Relaxed crystal structures

Hf3ZrO8 (P-1), relaxed in r2SCAN+rVV10:
{"group": "P-1", "cell": {"a": 5.1, "b": 5.268, "c": 10.392, "alpha": 89.95, "beta": 89.93, "gamma": 80.76}, "sites": [["Hf", "2i", 0.2227, 0.2083, 0.4793], ["Hf", "2i", 0.2231, 0.2084, 0.9796], ["Hf", "2i", 0.2238, 0.7089, 0.7709], ["Zr", "2i", 0.2236, 0.7089, 0.2708], ["O", "2i", 0.0513, 0.9811, 0.1285], ["O", "2i", 0.052, 0.479, 0.1202], ["O", "2i", 0.0542, 0.9798, 0.6289], ["O", "2i", 0.0551, 0.4818, 0.6202], ["O", "2i", 0.4246, 0.3389, 0.8295], ["O", "2i", 0.4262, 0.335, 0.3294], ["O", "2i", 0.4265, 0.8371, 0.4215], ["O", "2i", 0.4274, 0.8382, 0.9203]]}

K3Ta(O2)4 (I-42m), relaxed in r2SCAN+rVV10:
{"group": "I-42m", "cell": {"a": 6.768, "c": 7.645}, "sites": [["Ta", "2a", 0, 0, 0], ["K", "2b", 0, 0, 0.5], ["K", "4d", 0, 0.5, 0.25], ["O", "8i", 0.1407, 0.1407, 0.1932], ["O", "8i", 0.2139, 0.2139, 0.0205]]}

K3Ta(O2)4 (I-42m), relaxed in PBE0:
{"group": "I-42m", "cell": {"a": 6.83, "c": 8.023}, "sites": [["Ta", "2a", 0, 0, 0], ["K", "2b", 0, 0, 0.5], ["K", "4d", 0, 0.5, 0.25], ["O", "8i", 0.1404, 0.1404, 0.1826], ["O", "8i", 0.2112, 0.2112, 0.0204]]}

Ba3Sr(O2)4 (Cmmm), relaxed in r2SCAN+rVV10:
{"group": "Cmmm", "cell": {"a": 13.555, "b": 7.47, "c": 3.719}, "sites": [["Sr", "2a", 0, 0, 0], ["Ba", "2b", 0.5, 0, 0], ["Ba", "4f", 0.25, 0.25, 0.5], ["O", "4g", 0.1955, 0, 0], ["O", "4g", 0.3048, 0, 0], ["O", "8q", 0.0546, 0.2351, 0.5]]}

BaSr3(O2)4 (Cmmm), relaxed in r2SCAN+rVV10:
{"group": "Cmmm", "cell": {"a": 13.369, "b": 7.201, "c": 3.586}, "sites": [["Ba", "2a", 0, 0, 0], ["Sr", "2b", 0.5, 0, 0], ["Sr", "4f", 0.25, 0.25, 0.5], ["O", "4g", 0.1948, 0, 0], ["O", "4g", 0.3058, 0, 0], ["O", "8q", 0.0556, 0.2653, 0.5]]}

Th3HfO8 (Pm-3m), relaxed in r2SCAN+rVV10:
{"group": "Pm-3m", "cell": {"a": 5.46}, "sites": [["Hf", "1a", 0, 0, 0], ["Th", "3c", 0, 0.5, 0.5], ["O", "8g", 0.2402, 0.2402, 0.2402]]}

Ba3Sr(O2)4 (C2/m), relaxed in r2SCAN+rVV10:
{"group": "C2/m", "cell": {"a": 10.539, "b": 10.538, "c": 4.297, "beta": 127.91}, "sites": [["Sr", "2a", 0, 0, 0], ["Ba", "2b", 0, 0.5, 0], ["Ba", "4e", 0.25, 0.25, 0], ["O", "4i", 0.2984, 0, 0.2213], ["O", "4i", 0.1866, 0, 0.7835], ["O", "8j", 0.0549, 0.2418, 0.2181]]}

Ba3Sr(O2)4 (R-3), relaxed in r2SCAN+rVV10:
{"group": "R-3", "cell": {"a": 8.482, "c": 10.255}, "sites": [["Sr", "3a", 0, 0, 0], ["Ba", "9e", 0.5, 0, 0], ["O", "6c", 0, 0, 0.4279], ["O", "18f", 0.1893, 0.917, 0.8704]]}

BaO2 (Pa-3), relaxed in r2SCAN+rVV10:
{"group": "Pa-3", "cell": {"a": 6.083}, "sites": [["Ba", "4a", 0, 0, 0], ["O", "8c", 0.4294, 0.4294, 0.4294]]}

Ba3Sr(O2)4 (P2/c), relaxed in r2SCAN+rVV10:
{"group": "P2/c", "cell": {"a": 13.316, "b": 3.798, "c": 7.555, "beta": 90.43}, "sites": [["Ba", "2e", 0, 0.0001, 0.25], ["Ba", "4g", 0.256, 0.4987, 0.0029], ["Sr", "2f", 0.5, 0.9069, 0.25], ["O", "4g", 0.0556, 0.4997, 0.5008], ["O", "4g", 0.2024, 0.0005, 0.7529], ["O", "4g", 0.3134, 0.001, 0.2537], ["O", "4g", 0.4554, 0.4085, 0.0378]]}
